Relaxed point defects in Hf7Li8N12 (C2/m)

Each is one defect in a periodic cell, named by the atoms that it adds and removes. Nearby atoms may have rearranged, and its site needn't be the most stable one. Unless it was free, the lattice is the bulk crystal's, which may come from another functional.

One N vacancy (Hf28Li32N47), relaxed in LDA:
107
Lattice="-10.9885 0 0.0005 16.4827 9.5168 -0.0007 -3.6629 0 -10.4241" pbc="T T T"
Li 1.829 3.174 -10.417
Li 7.323 6.343 -10.417
N -10.906 0 -9.068
N -8.284 1.517 -9.069
N -5.536 3.244 -9.069
N -0.039 3.243 -9.071
N -2.667 4.761 -9.071
N 2.827 4.756 -9.071
N -0.042 6.273 -9.07
N 5.455 6.274 -9.071
N 8.199 8 -9.07
N -5.39 0 -9.035
N -2.799 1.495 -9.035
N 2.695 8.021 -9.035
Hf -12.682 0 -7.997
Hf -4.648 1.706 -8
Hf 0.846 7.811 -8
Hf -7.293 0 -7.879
Hf -10.053 1.608 -7.874
Hf -1.848 3.144 -7.88
Hf -7.354 3.179 -7.875
Hf 0.923 4.731 -7.876
Hf -4.571 4.786 -7.876
Hf -1.86 6.338 -7.875
Hf 3.646 6.373 -7.88
Hf 6.429 7.909 -7.874
N -9.146 0 -6.66
N -6.395 1.59 -6.7
N -0.921 1.573 -6.699
N -3.673 3.161 -6.7
N 1.831 3.172 -6.672
N -0.92 4.75 -6.662
N 4.574 4.767 -6.662
N 7.325 6.345 -6.673
N 1.821 6.356 -6.7
N 4.574 7.944 -6.7
N 10.087 7.926 -6.7
Li -10.984 0 -5.841
Li -5.516 0 -5.84
Li -8.232 1.569 -5.82
Li -2.733 1.611 -5.835
Li -5.496 3.176 -5.839
Li -0.02 3.172 -5.821
Li -2.738 4.742 -5.826
Li 2.756 4.775 -5.826
Li -0.002 6.341 -5.839
Li 5.474 6.345 -5.821
Li 2.761 7.906 -5.835
Li 8.251 7.948 -5.821
Li -9.176 0 -4.57
Li -6.391 1.577 -4.57
Li -0.91 1.56 -4.567
Li -3.664 3.179 -4.57
Li 1.838 3.185 -4.573
Li -0.93 4.761 -4.573
Li 4.564 4.756 -4.573
Li 1.83 6.337 -4.57
Li 7.333 6.332 -4.573
Li 10.091 7.94 -4.57
Li 4.585 7.957 -4.567
Li -3.676 0 -4.49
N -10.988 0 -3.737
N -5.493 0 -3.745
N -8.24 1.588 -3.715
N -2.749 1.582 -3.719
N -5.495 3.173 -3.715
N 0.001 3.169 -3.716
N -2.751 4.757 -3.742
N 2.744 4.76 -3.742
N 0 6.344 -3.715
N 5.495 6.348 -3.716
N 2.745 7.934 -3.719
N 8.243 7.928 -3.716
Hf -7.34 0 -2.522
Hf -1.846 0 -2.511
Hf -4.571 1.607 -2.516
Hf 0.925 1.6 -2.523
Hf -1.823 3.158 -2.522
Hf 3.673 3.158 -2.527
Hf 0.896 4.759 -2.527
Hf 6.39 4.758 -2.527
Hf 3.671 6.359 -2.522
Hf 9.168 6.359 -2.527
Hf 6.419 7.917 -2.523
Hf 11.912 7.909 -2.517
N -9.242 0 -1.325
N -3.748 0 -1.32
N -6.369 1.512 -1.329
N -0.871 1.512 -1.325
N -3.621 3.246 -1.33
N 1.874 3.246 -1.324
N -1.003 4.756 -1.331
N 4.492 4.761 -1.331
N 1.873 6.271 -1.33
N 7.368 6.271 -1.325
N 4.623 8.005 -1.325
N 10.114 8.005 -1.33
Hf -10.984 0 -0.001
Hf -5.474 0 0
Li -2.798 1.605 -0.026
Li 2.789 1.621 -0.031
Li 0.008 3.225 -0.032
Hf 2.735 4.739 -0.004
Hf 8.229 4.778 -0.005
Li 5.502 6.292 -0.032
Li 8.284 7.896 -0.031
Li 13.685 7.912 -0.027
